Relaxed structures from a DFT study of these cases:
- dimethylbis(methylcyclopentadienyl)hafnium adsorbed on a full inhibitor layer of acetic acid (bound by AcOH + OH* → C2H3O2* + H2O; 6.7 per nm²) on amorphous HfO2 with 6.7 OH per nm²
- the reaction [C2H3O2]* + Hf(MeCp)2Me2 → Me* + [C2H3O2]Hf(MeCp)2Me* (Hf(MeCp)2Me2 = dimethylbis(methylcyclopentadienyl)hafnium) at a full inhibitor layer of acetic acid (bound by AcOH + OH* → C2H3O2* + H2O; 6.7 per nm²) on amorphous HfO2 with 6.7 OH per nm²
- dimethylbis(methylcyclopentadienyl)hafnium adsorbed on a full inhibitor layer of acetic acid (bound by AcOH + OH* → C2H3O2* + H2O; 6.7 per nm²), less one molecule per cell, on amorphous HfO2 with 6.7 OH per nm²
- the reaction O-H* + Hf(MeCp)2Me2 → O-Hf(MeCp)2Me* + CH4 (Hf(MeCp)2Me2 = dimethylbis(methylcyclopentadienyl)hafnium) at a full inhibitor layer of acetic acid (bound by AcOH + OH* → C2H3O2* + H2O; 6.7 per nm²), less one molecule per cell, on amorphous HfO2 with 6.7 OH per nm²
- the reaction [C2H3O2]* + Hf(MeCp)2Me2 → Me* + [C2H3O2]Hf(MeCp)2Me* (Hf(MeCp)2Me2 = dimethylbis(methylcyclopentadienyl)hafnium) at a full inhibitor layer of acetic acid (bound by AcOH + OH* → C2H3O2* + H2O; 6.7 per nm²), less one molecule per cell, on amorphous HfO2 with 6.7 OH per nm²
- the reaction O-H* + Hf(MeCp)2Me2 → O-Hf(MeCp)Me2* + MeCpH (Hf(MeCp)2Me2 = dimethylbis(methylcyclopentadienyl)hafnium) at a full inhibitor layer of acetic acid (bound by AcOH + OH* → C2H3O2* + H2O; 6.7 per nm²), less one molecule per cell, on amorphous HfO2 with 6.7 OH per nm²

They can include metastable forms and reference structures, such as a clean host or a free molecule. Learned potentials proposed many of the starting structures, and made any amorphous part.

A slab (C30H50Hf29O71), relaxed in r2SCAN+rVV10 with the first 49 atoms held:
180
Lattice="11.0452 0 0 -0.3012 10.8186 0 0 0 32.5" pbc="T T F"
H 3.936 6.808 6
O 4.147 7.473 6.655
H 0.503 1.544 7.021
H 2.618 3.776 7.005
O 1.034 0.885 7.479
O 1.971 3.436 7.627
H 6.892 8.544 7.691
O 1.544 9.102 7.869
O 9.528 8.735 8.066
Hf 3.057 7.979 8.209
H 4.377 10.627 8.22
O 2.018 6.307 8.3
O 4.565 9.685 8.312
O 6.901 8.257 8.61
Hf -0.088 9.996 8.559
O 10.165 4.413 8.75
Hf 2.333 1.742 8.914
O 4.261 1.958 8.916
Hf 1.026 4.792 8.981
H 6.879 6.044 8.958
O 9.872 0.572 9.287
O 6.962 5.309 9.578
O 7.571 2.533 9.751
Hf 8.725 8.243 9.782
O 1.72 0.124 9.932
Hf 5.617 9.168 10.042
O 1.548 3.061 10.13
Hf 8.717 4.309 10.109
O 3.958 7.954 10.117
Hf 5.618 2.347 10.356
O 9.403 6.454 10.389
O 10.53 9.066 10.431
O 5.564 0.263 10.567
Hf 8.797 1.012 10.78
O 7.66 9.826 10.836
O 0.983 5.385 10.872
O 5.046 4.194 10.951
O 6.887 7.56 10.973
O 9.74 2.813 11.216
Hf 6.206 5.764 11.69
O 1.466 8.172 11.661
Hf 0.733 10.249 11.7
Hf -0.152 6.857 11.828
Hf 0.517 3.438 11.92
O 7.726 4.499 11.956
O 4.279 2.079 12.061
O 6.846 1.814 12.203
Hf 3.387 7.977 12.179
O 5.192 9.052 12.168
O 9.964 0.153 12.208
O 0.989 1.481 12.325
O 4.175 6.109 12.337
O 10.293 5.022 12.569
O 2.812 10.175 12.559
Hf 5.179 0.302 12.674
Hf 4.023 4 12.699
O 9.4 8.086 12.787
Hf 7.4 8.682 12.77
O 2.131 3.855 13.306
O 6.777 6.817 13.453
O 6.673 10.449 13.514
Hf 7.375 3.124 13.663
O 5.63 4.107 13.745
O 0.414 9.865 13.694
Hf 10.676 1.025 13.915
O 0.443 6.823 13.895
O 10.903 3.083 14.16
O 3.033 8.136 14.223
O 8.746 1.686 14.252
Hf 10.255 5.093 14.535
O 4.289 0.462 14.556
Hf 2.224 10.065 14.648
O 8.265 4.644 14.791
Hf 10.152 8.595 14.891
O 7.934 8.714 14.864
O 1.483 1.115 15.038
Hf 7.889 0.087 15.244
Hf 1.717 3.103 15.204
O 6.501 1.823 15.312
O 9.601 10.542 15.282
O 3.523 5.577 15.364
Hf 7.437 6.657 15.373
O 9.448 6.728 15.4
Hf 1.914 6.83 15.359
O 0.887 4.961 15.682
O 1.044 8.635 15.808
O 3.623 2.948 15.985
O 5.666 7.766 16.015
O 5.741 9.988 16.145
Hf 4.87 1.33 16.311
O 6.242 5.181 16.532
C 5.488 8.835 16.647
O 2.999 10.512 16.693
H 8.36 3.088 17.047
Hf 3.925 4.811 17.081
O 9.654 8.683 17.081
O 0.847 2.754 17.184
C 6.56 4.164 17.233
O 8.124 0.463 17.35
O 2.509 6.635 17.446
O 7.914 7.299 17.423
H 0.658 0.035 17.466
O 5.598 3.421 17.598
H 8.578 4.766 17.602
C 2.73 0.259 17.729
C 7.948 3.881 17.676
C 8.868 8.057 17.821
H 4.047 8.18 18.047
C 4.977 8.746 18.045
O 6.077 0.942 18.098
O 0.39 6.621 18.113
O 3.335 1.221 18.227
C 1.23 3.417 18.18
O 2.32 4.074 18.19
H 1.105 9.476 18.21
C 1.118 10.566 18.199
C 7.295 0.688 18.284
C 1.568 6.704 18.397
H 4.855 9.717 18.51
H 5.696 8.137 18.599
H 7.918 3.517 18.704
O 4.731 5.707 18.767
H 1.162 0.173 19.166
H 10.797 4.403 19.263
C 9.025 8.204 19.309
C 0.359 3.5 19.387
H 10.746 2.635 19.45
H 9.786 8.946 19.54
H 8.874 0.462 19.709
C 7.804 0.654 19.692
H 9.332 7.241 19.721
H 7.037 6.163 19.78
C 2.063 6.876 19.802
H 8.074 8.477 19.768
H 2.863 7.616 19.855
C 5.085 5.295 19.959
H 2.487 5.927 20.142
H 7.568 1.598 20.186
H 0.949 3.61 20.294
H 6.964 10.708 20.256
H 3.625 10.228 20.371
C 6.255 6.054 20.535
H 1.235 7.157 20.45
H 2.118 1.375 20.605
O 4.519 4.401 20.57
H 4.661 1.977 20.664
H 5.929 7.066 20.793
C 4.296 10.611 21.126
H 0.557 9.741 21.2
C 4.972 1.149 21.286
H 6.636 5.567 21.43
C 1.894 1.506 21.654
H 10.097 10.547 21.65
C 0.046 10.263 22.012
H 3.032 3.365 22.117
C 4.938 9.856 22.138
H 4.829 8.796 22.309
C 5.826 1.245 22.409
C 1.108 0.65 22.461
C 2.387 2.568 22.459
H 7.476 2.61 22.454
H 5.894 3.37 22.638
H -0.092 9.555 22.829
C 6.483 2.491 22.904
C 5.685 10.753 22.933
H 2.311 8.619 23.044
Hf 3.532 0.529 23.23
C 1.13 1.185 23.774
C 1.899 2.368 23.77
H 6.259 10.497 23.811
C 2.574 9.295 23.866
H 6.621 2.468 23.985
H 3.4 8.818 24.408
H 1.715 9.326 24.544
H 0.653 0.74 24.636
H 2.111 2.987 24.627
C 4.254 1.231 25.233
H 4.545 2.287 25.263
H 5.11 0.652 25.594
H 3.445 1.112 25.963

A slab (C30H50Hf29O71), relaxed in r2SCAN+rVV10 with the first 49 atoms held:
180
Lattice="11.0452 0 0 -0.3012 10.8186 0 0 0 32.5" pbc="T T F"
H 3.936 6.808 6
O 4.147 7.473 6.655
H 0.503 1.544 7.021
H 2.618 3.776 7.005
O 1.034 0.885 7.479
O 1.971 3.436 7.627
H 6.892 8.544 7.691
O 1.544 9.102 7.869
O 9.528 8.735 8.066
Hf 3.057 7.979 8.209
H 4.377 10.627 8.22
O 2.018 6.307 8.3
O 4.565 9.685 8.312
O 6.901 8.257 8.61
Hf -0.088 9.996 8.559
O 10.165 4.413 8.75
Hf 2.333 1.742 8.914
O 4.261 1.958 8.916
Hf 1.026 4.792 8.981
H 6.879 6.044 8.958
O 9.872 0.572 9.287
O 6.962 5.309 9.578
O 7.571 2.533 9.751
Hf 8.725 8.243 9.782
O 1.72 0.124 9.932
Hf 5.617 9.168 10.042
O 1.548 3.061 10.13
Hf 8.717 4.309 10.109
O 3.958 7.954 10.117
Hf 5.618 2.347 10.356
O 9.403 6.454 10.389
O 10.53 9.066 10.431
O 5.564 0.263 10.567
Hf 8.797 1.012 10.78
O 7.66 9.826 10.836
O 0.983 5.385 10.872
O 5.046 4.194 10.951
O 6.887 7.56 10.973
O 9.74 2.813 11.216
Hf 6.206 5.764 11.69
O 1.466 8.172 11.661
Hf 0.733 10.249 11.7
Hf -0.152 6.857 11.828
Hf 0.517 3.438 11.92
O 7.726 4.499 11.956
O 4.279 2.079 12.061
O 6.846 1.814 12.203
Hf 3.387 7.977 12.179
O 5.192 9.052 12.168
O 9.967 0.154 12.207
O 0.991 1.481 12.327
O 4.175 6.109 12.338
O 10.296 5.023 12.572
O 2.813 10.176 12.561
Hf 5.176 0.301 12.675
Hf 4.025 3.999 12.7
O 9.4 8.082 12.786
Hf 7.4 8.68 12.771
O 2.134 3.854 13.306
O 6.772 6.819 13.452
O 6.671 10.449 13.511
Hf 7.379 3.125 13.657
O 0.414 9.864 13.695
O 5.631 4.1 13.751
Hf 10.677 1.025 13.917
O 0.441 6.826 13.901
O 10.904 3.084 14.163
O 3.033 8.138 14.223
O 8.747 1.685 14.25
Hf 10.258 5.097 14.538
O 4.287 0.471 14.56
Hf 2.222 10.067 14.649
O 8.261 4.654 14.773
Hf 10.154 8.592 14.899
O 7.935 8.716 14.86
O 1.479 1.114 15.045
Hf 7.892 0.079 15.237
Hf 1.725 3.103 15.203
O 6.509 1.813 15.315
O 9.604 10.54 15.283
O 3.539 5.583 15.373
Hf 7.431 6.648 15.375
O 9.444 6.728 15.408
Hf 1.921 6.828 15.361
O 0.899 4.956 15.675
O 1.048 8.638 15.812
O 3.627 2.947 15.988
O 5.642 7.777 15.99
O 5.74 9.999 16.153
Hf 4.883 1.337 16.314
O 6.254 5.191 16.578
C 5.471 8.838 16.633
O 2.994 10.519 16.696
H 8.351 3.085 16.82
Hf 3.967 4.82 17.084
O 9.658 8.683 17.104
O 0.892 2.77 17.204
C 6.582 4.147 17.249
O 8.145 0.466 17.339
O 2.492 6.638 17.444
O 7.87 7.351 17.38
H 0.672 0.082 17.502
O 5.603 3.4 17.577
C 7.984 3.79 17.57
H 8.607 4.683 17.577
C 2.752 0.263 17.742
C 8.838 8.063 17.813
O 0.35 6.577 18.029
C 4.975 8.742 18.037
O 6.114 0.941 18.142
H 4.157 8.028 18.101
O 3.386 1.204 18.249
C 1.275 3.429 18.201
O 2.372 4.072 18.232
H 1.099 9.509 18.24
C 1.134 10.598 18.226
C 7.348 0.74 18.282
C 1.515 6.691 18.356
H 4.704 9.705 18.453
H 8.002 3.329 18.553
H 5.806 8.317 18.609
O 4.652 5.701 18.826
H 1.201 0.212 19.198
H 10.697 4.296 19.193
C 8.966 8.136 19.309
C 0.385 3.509 19.398
H 10.892 2.572 19.537
O 6.717 5.233 19.537
H 8.974 1.143 19.602
H 9.649 8.93 19.606
C 7.939 0.81 19.661
C 5.615 5.736 19.71
H 9.358 7.176 19.651
C 1.953 6.892 19.773
H 7.985 8.263 19.77
H 2.638 7.737 19.856
H 5.085 2.194 20.084
H 2.51 6.01 20.094
H 7.646 10.62 20.081
H 7.354 1.452 20.317
H 0.943 3.782 20.289
H 1.084 7.047 20.41
H 5.31 10.62 20.378
H 2.484 2.012 20.598
H 2.665 10.389 20.603
H 4.976 7.5 20.753
C 4.599 2.571 20.972
C 5.271 6.473 20.977
C 3.21 2.478 21.246
C 4.794 10.231 21.241
C 3.383 10.103 21.355
H 4.42 5.992 21.463
H 6.12 6.469 21.658
C 5.2 3.256 22.049
H 6.25 3.485 22.153
H 7.212 8.661 22.203
C 5.387 9.742 22.433
H 7.438 10.404 22.358
C 2.941 3.135 22.474
C 3.101 9.56 22.626
H 0.863 2.655 22.744
H 1.231 4.381 22.743
C 6.843 9.56 22.706
Hf 4.365 1.062 22.938
C 4.183 3.589 22.977
H 2.121 9.368 23.037
C 1.595 3.399 23.062
C 4.331 9.352 23.289
H 7.13 1.472 23.672
H 7.03 9.443 23.773
H 4.328 4.096 23.921
C 6.184 1.364 24.213
H 1.621 3.4 24.152
H 4.453 8.976 24.295
H 1.859 0.849 24.358
C 2.911 0.968 24.638
H 6.06 2.279 24.803
H 6.312 0.533 24.915
H 2.979 1.882 25.24
H 3.162 0.125 25.291

A slab (C30H50Hf29O71), relaxed in r2SCAN+rVV10 with the first 49 atoms held:
180
Lattice="11.0452 0 0 -0.3012 10.8186 0 0 0 32.5" pbc="T T F"
H 3.936 6.808 6
O 4.147 7.473 6.655
H 0.503 1.544 7.021
H 2.618 3.776 7.005
O 1.034 0.885 7.479
O 1.971 3.436 7.627
H 6.892 8.544 7.691
O 1.544 9.102 7.869
O 9.528 8.735 8.066
Hf 3.057 7.979 8.209
H 4.377 10.627 8.22
O 2.018 6.307 8.3
O 4.565 9.685 8.312
O 6.901 8.257 8.61
Hf -0.088 9.996 8.559
O 10.165 4.413 8.75
Hf 2.333 1.742 8.914
O 4.261 1.958 8.916
Hf 1.026 4.792 8.981
H 6.879 6.044 8.958
O 9.872 0.572 9.287
O 6.962 5.309 9.578
O 7.571 2.533 9.751
Hf 8.725 8.243 9.782
O 1.72 0.124 9.932
Hf 5.617 9.168 10.042
O 1.548 3.061 10.13
Hf 8.717 4.309 10.109
O 3.958 7.954 10.117
Hf 5.618 2.347 10.356
O 9.403 6.454 10.389
O 10.53 9.066 10.431
O 5.564 0.263 10.567
Hf 8.797 1.012 10.78
O 7.66 9.826 10.836
O 0.983 5.385 10.872
O 5.046 4.194 10.951
O 6.887 7.56 10.973
O 9.74 2.813 11.216
Hf 6.206 5.764 11.69
O 1.466 8.172 11.661
Hf 0.733 10.249 11.7
Hf -0.152 6.857 11.828
Hf 0.517 3.438 11.92
O 7.726 4.499 11.956
O 4.279 2.079 12.061
O 6.846 1.814 12.203
Hf 3.387 7.977 12.179
O 5.192 9.052 12.168
O 9.968 0.153 12.206
O 0.991 1.482 12.326
O 4.175 6.109 12.339
O 10.296 5.024 12.572
O 2.814 10.177 12.563
Hf 5.173 0.301 12.677
Hf 4.027 3.999 12.698
O 9.4 8.083 12.787
Hf 7.398 8.678 12.772
O 2.134 3.857 13.302
O 6.77 6.818 13.453
O 6.67 10.448 13.511
Hf 7.376 3.123 13.66
O 0.416 9.862 13.695
O 5.628 4.098 13.754
Hf 10.677 1.024 13.915
O 0.44 6.828 13.903
O 10.903 3.083 14.158
O 3.034 8.137 14.222
O 8.746 1.684 14.251
Hf 10.256 5.096 14.538
O 4.289 0.472 14.565
Hf 2.223 10.068 14.653
O 8.26 4.653 14.773
Hf 10.152 8.59 14.897
O 7.933 8.715 14.86
O 1.48 1.112 15.037
Hf 7.891 0.077 15.236
Hf 1.726 3.101 15.193
O 6.509 1.813 15.316
O 9.603 10.539 15.281
O 3.54 5.583 15.382
Hf 7.427 6.645 15.378
O 9.44 6.726 15.406
Hf 1.921 6.829 15.362
O 0.902 4.955 15.67
O 1.052 8.639 15.813
O 3.62 2.945 15.996
O 5.639 7.779 15.999
O 5.738 10 16.161
Hf 4.886 1.339 16.323
O 6.244 5.185 16.579
C 5.468 8.84 16.641
O 2.992 10.537 16.702
H 8.331 3.069 16.797
Hf 3.953 4.813 17.092
O 9.662 8.679 17.102
O 0.877 2.766 17.178
C 6.575 4.143 17.25
O 8.146 0.454 17.34
O 7.871 7.351 17.377
H 0.668 0.125 17.462
O 2.486 6.623 17.452
O 5.595 3.394 17.578
C 7.977 3.773 17.553
H 8.607 4.662 17.559
C 2.742 0.284 17.745
C 8.846 8.055 17.811
O 0.339 6.58 18.017
C 4.97 8.745 18.046
O 6.12 0.935 18.15
H 4.147 8.036 18.108
C 1.239 3.422 18.184
O 2.34 4.06 18.241
H 1.065 9.54 18.204
C 1.111 10.63 18.202
C 7.352 0.713 18.287
O 3.383 1.213 18.266
C 1.502 6.669 18.357
H 8.005 3.307 18.535
H 4.707 9.709 18.464
H 5.799 8.312 18.616
O 4.649 5.693 18.837
H 1.163 0.241 19.17
H 10.746 4.404 19.194
C 8.972 8.124 19.308
H 10.701 2.64 19.382
C 0.311 3.507 19.351
O 6.745 5.254 19.47
H 9.017 0.779 19.634
H 9.782 8.786 19.604
C 7.931 0.748 19.674
C 5.654 5.769 19.67
H 9.152 7.113 19.679
H 8.026 8.453 19.743
C 1.931 6.846 19.78
H 2.554 7.737 19.88
H 5.251 2.253 20.14
H 2.555 6.003 20.079
H 7.532 1.598 20.229
H 7.331 10.658 20.201
H 0.844 3.622 20.292
H 1.056 6.93 20.423
H 2.552 10.084 20.378
H 5.134 10.732 20.436
H 2.942 3.488 20.504
H 4.805 7.449 20.734
C 5.373 6.54 20.935
H 1.314 1.344 21.075
C 4.92 2.685 21.074
C 3.202 9.996 21.234
C 3.69 3.347 21.268
C 4.57 10.349 21.273
H 6.306 6.774 21.444
H 4.767 5.907 21.589
C 1.483 1.391 22.157
C 5.615 2.709 22.31
H 7.334 0.17 22.479
H 1.036 2.326 22.509
H 6.596 2.3 22.505
C 2.824 9.575 22.528
H 0.917 0.566 22.603
C 3.613 3.795 22.609
H 1.621 4.587 22.58
C 5.046 10.159 22.597
Hf 3.666 1.228 22.66
H 1.835 9.271 22.834
H 6.961 9.332 23.066
C 6.451 10.3 23.09
C 2.514 4.609 23.207
C 4.809 3.394 23.251
H 2.82 5.657 23.303
C 3.955 9.678 23.364
H 6.48 10.656 24.121
H 2.238 4.257 24.203
H 5.057 3.573 24.287
H 3.991 9.445 24.418
C 3.406 1.294 24.885
H 2.713 0.505 25.201
H 2.99 2.25 25.22
H 4.335 1.14 25.447

A slab (C16H30Hf28O71), relaxed in r2SCAN+rVV10 with the first 49 atoms held:
145
Lattice="11.0452 0 0 -0.3012 10.8186 0 0 0 30" pbc="T T F"
H 3.936 6.808 6
O 4.147 7.473 6.655
H 0.503 1.544 7.021
H 2.618 3.776 7.005
O 1.034 0.885 7.479
O 1.971 3.436 7.627
H 6.892 8.544 7.691
O 1.544 9.102 7.87
O 9.528 8.735 8.066
Hf 3.057 7.979 8.209
H 4.377 10.627 8.22
O 2.018 6.307 8.3
O 4.565 9.685 8.312
O 6.901 8.257 8.61
Hf -0.088 9.996 8.559
O 10.165 4.413 8.75
Hf 2.333 1.742 8.914
O 4.261 1.958 8.916
Hf 1.026 4.792 8.981
H 6.879 6.044 8.958
O 9.872 0.572 9.287
O 6.962 5.309 9.578
O 7.571 2.533 9.751
Hf 8.725 8.243 9.782
O 1.72 0.124 9.932
Hf 5.617 9.168 10.042
O 1.548 3.061 10.13
Hf 8.717 4.309 10.109
O 3.958 7.954 10.117
Hf 5.618 2.347 10.356
O 9.403 6.454 10.389
O 10.53 9.066 10.431
O 5.564 0.263 10.567
Hf 8.797 1.012 10.78
O 7.66 9.826 10.836
O 0.983 5.385 10.872
O 5.046 4.194 10.951
O 6.887 7.56 10.973
O 9.74 2.813 11.216
Hf 6.206 5.764 11.69
O 1.466 8.172 11.661
Hf 0.733 10.249 11.7
Hf -0.152 6.857 11.828
Hf 0.517 3.438 11.92
O 7.726 4.499 11.956
O 4.279 2.079 12.061
O 6.846 1.814 12.203
Hf 3.387 7.977 12.179
O 5.192 9.052 12.168
O 9.964 0.155 12.21
O 0.989 1.482 12.332
O 4.175 6.109 12.338
O 10.297 5.022 12.571
O 2.809 10.175 12.559
Hf 5.18 0.301 12.674
Hf 4.026 3.998 12.7
O 9.4 8.083 12.787
Hf 7.401 8.679 12.772
O 2.133 3.858 13.305
O 6.772 6.819 13.452
O 6.676 10.449 13.513
Hf 7.378 3.123 13.659
O 0.411 9.865 13.698
O 5.632 4.1 13.752
Hf 10.674 1.023 13.921
O 0.443 6.826 13.898
O 10.902 3.083 14.166
O 3.035 8.142 14.221
O 8.746 1.685 14.262
Hf 10.259 5.097 14.536
O 4.28 0.472 14.551
Hf 2.221 10.068 14.649
O 8.263 4.654 14.767
Hf 10.152 8.593 14.901
O 7.933 8.712 14.863
O 1.476 1.113 15.053
Hf 7.884 0.079 15.247
Hf 1.72 3.107 15.201
O 6.504 1.808 15.308
O 9.596 10.541 15.292
O 3.55 5.598 15.36
Hf 7.434 6.647 15.374
O 9.446 6.727 15.406
Hf 1.923 6.827 15.355
O 0.902 4.957 15.671
O 1.048 8.632 15.812
O 3.631 2.969 15.966
O 5.637 7.754 16.006
O 5.73 9.976 16.133
Hf 4.864 1.345 16.302
O 6.269 5.18 16.572
C 5.473 8.826 16.635
O 3.007 10.508 16.695
H 8.349 3.058 16.778
Hf 3.99 4.831 17.064
O 9.674 8.667 17.104
O 0.946 2.772 17.222
C 6.594 4.128 17.235
O 8.104 0.421 17.379
O 2.483 6.619 17.443
O 7.878 7.346 17.381
C 7.994 3.754 17.541
O 5.609 3.393 17.567
H 8.629 4.639 17.562
H 0.672 0.111 17.659
C 2.762 0.242 17.748
C 8.857 8.044 17.813
C 4.993 8.736 18.049
O 6.047 0.912 18.097
O 0.345 6.52 18.059
H 4.147 8.054 18.106
H 1.126 9.444 18.146
O 3.355 1.224 18.222
C 7.261 0.656 18.294
C 1.405 3.318 18.252
O 2.453 4.041 18.257
C 1.182 10.523 18.274
C 1.511 6.661 18.362
H 8.014 3.272 18.514
H 4.765 9.703 18.484
H 5.814 8.263 18.596
O 4.684 5.72 18.817
H 1.342 0.016 19.308
C 8.99 8.111 19.309
H 10.955 2.396 19.469
O 6.747 5.208 19.515
C 0.691 3.147 19.554
H 9.834 8.733 19.598
C 7.731 0.641 19.72
C 5.66 5.74 19.682
H 9.119 7.096 19.687
H 8.066 8.5 19.743
H 8.788 0.395 19.785
H 0.242 4.108 19.819
C 1.965 6.902 19.77
H 2.604 7.786 19.816
H 2.576 6.058 20.092
H 7.535 1.619 20.165
H 1.406 2.883 20.332
H 6.838 10.736 20.284
H 1.102 7.024 20.42
H 4.933 7.47 20.732
C 5.347 6.487 20.958
H 4.584 5.941 21.518
H 6.242 6.582 21.569

A slab (C16H30Hf28O71), relaxed in r2SCAN+rVV10 with the first 49 atoms held:
145
Lattice="11.0452 0 0 -0.3012 10.8186 0 0 0 30" pbc="T T F"
H 3.936 6.808 6
O 4.147 7.473 6.655
H 0.503 1.544 7.021
H 2.618 3.776 7.005
O 1.034 0.885 7.479
O 1.971 3.436 7.627
H 6.892 8.544 7.691
O 1.544 9.102 7.87
O 9.528 8.735 8.066
Hf 3.057 7.979 8.209
H 4.377 10.627 8.22
O 2.018 6.307 8.3
O 4.565 9.685 8.312
O 6.901 8.257 8.61
Hf -0.088 9.996 8.559
O 10.165 4.413 8.75
Hf 2.333 1.742 8.914
O 4.261 1.958 8.916
Hf 1.026 4.792 8.981
H 6.879 6.044 8.958
O 9.872 0.572 9.287
O 6.962 5.309 9.578
O 7.571 2.533 9.751
Hf 8.725 8.243 9.782
O 1.72 0.124 9.932
Hf 5.617 9.168 10.042
O 1.548 3.061 10.13
Hf 8.717 4.309 10.109
O 3.958 7.954 10.117
Hf 5.618 2.347 10.356
O 9.403 6.454 10.389
O 10.53 9.066 10.431
O 5.564 0.263 10.567
Hf 8.797 1.012 10.78
O 7.66 9.826 10.836
O 0.983 5.385 10.872
O 5.046 4.194 10.951
O 6.887 7.56 10.973
O 9.74 2.813 11.216
Hf 6.206 5.764 11.69
O 1.466 8.172 11.661
Hf 0.733 10.249 11.7
Hf -0.152 6.857 11.828
Hf 0.517 3.438 11.92
O 7.726 4.499 11.956
O 4.279 2.079 12.061
O 6.846 1.814 12.203
Hf 3.387 7.977 12.179
O 5.192 9.052 12.168
O 9.963 0.155 12.211
O 0.989 1.481 12.331
O 4.174 6.108 12.338
O 10.297 5.021 12.57
O 2.808 10.176 12.56
Hf 5.179 0.302 12.674
Hf 4.026 3.999 12.7
O 9.4 8.083 12.788
Hf 7.401 8.68 12.772
O 2.132 3.857 13.303
O 6.771 6.819 13.452
O 6.675 10.45 13.514
Hf 7.379 3.123 13.658
O 5.632 4.102 13.75
O 0.411 9.864 13.698
Hf 10.674 1.022 13.921
O 0.443 6.824 13.897
O 10.902 3.082 14.165
O 3.034 8.142 14.221
O 8.746 1.685 14.262
Hf 10.258 5.096 14.536
O 4.28 0.472 14.552
Hf 2.221 10.067 14.649
O 8.264 4.654 14.767
Hf 10.151 8.594 14.9
O 7.932 8.713 14.863
O 1.476 1.112 15.052
Hf 7.883 0.079 15.248
Hf 1.719 3.106 15.2
O 6.504 1.809 15.307
O 9.597 10.54 15.294
O 3.549 5.599 15.357
Hf 7.434 6.646 15.373
O 9.446 6.727 15.404
Hf 1.921 6.828 15.354
O 0.902 4.956 15.671
O 1.047 8.631 15.812
O 3.631 2.97 15.962
O 5.638 7.754 16.006
O 5.73 9.976 16.134
Hf 4.865 1.347 16.302
O 6.267 5.178 16.571
C 5.474 8.826 16.636
O 3.007 10.506 16.696
H 8.349 3.061 16.774
Hf 3.989 4.831 17.06
O 9.674 8.665 17.104
O 0.942 2.771 17.221
C 6.592 4.126 17.234
O 8.103 0.421 17.38
O 2.486 6.619 17.441
O 7.879 7.343 17.381
C 7.992 3.751 17.541
O 5.606 3.39 17.564
H 8.625 4.637 17.569
H 0.672 0.112 17.661
C 2.761 0.243 17.747
C 8.859 8.039 17.813
O 6.046 0.912 18.097
O 0.348 6.524 18.058
H 4.154 8.053 18.111
C 4.999 8.735 18.052
O 3.354 1.225 18.22
C 1.401 3.321 18.249
H 1.125 9.445 18.151
C 7.26 0.653 18.294
O 2.45 4.042 18.252
C 1.182 10.524 18.276
C 1.515 6.662 18.361
H 8.011 3.262 18.51
H 4.771 9.702 18.487
H 5.822 8.262 18.596
O 4.682 5.718 18.815
H 1.343 0.019 19.309
C 8.993 8.103 19.309
H 10.978 2.377 19.482
C 0.678 3.166 19.548
O 6.744 5.203 19.513
H 9.847 8.711 19.599
C 7.728 0.631 19.721
C 5.655 5.732 19.683
H 9.102 7.086 19.687
H 8.075 8.509 19.741
H 8.784 0.384 19.786
H 0.178 4.115 19.763
C 1.969 6.897 19.771
H 2.622 7.769 19.82
H 2.563 6.042 20.093
H 7.531 1.606 20.172
H 1.39 2.969 20.348
H 6.834 10.723 20.279
H 1.105 7.032 20.417
H 4.953 7.466 20.741
C 5.34 6.47 20.963
H 4.555 5.938 21.505
H 6.227 6.539 21.588
